Relaxed surfaces of Nb2GaC (P63/mmc)

Miller indices refer to the conventional cell with roughly a = 3.1 Å, c = 13.6 Å. A slab's termination, or an adsorbate's site, needn't be the most stable one. Unless it was free, the lattice is the bulk crystal's, which may come from another functional.

A (0001) slab with Ga2 beyond the crystal's formula (C4Ga6Nb8), relaxed in r2SCAN:
18
Lattice="3.1387 0 0 0 5.4364 0 0 0 28.3314" pbc="T T F"
Ga 2.672 1.975 7.359
Ga 2.036 4.693 7.359
Nb 1.533 0.853 9.561
Nb 0.037 3.572 9.561
C 1.59 2.674 10.782
C 3.118 5.392 10.782
Nb 3.137 1.767 12.002
Nb 1.571 4.485 12.002
Ga 1.569 0.865 14.166
Ga 0 3.583 14.166
Nb 0.002 1.767 16.329
Nb 1.567 4.485 16.329
C 1.549 2.674 17.55
C 0.02 5.392 17.55
Nb 1.606 0.853 18.77
Nb 3.102 3.572 18.77
Ga 0.467 1.975 20.973
Ga 1.103 4.693 20.973
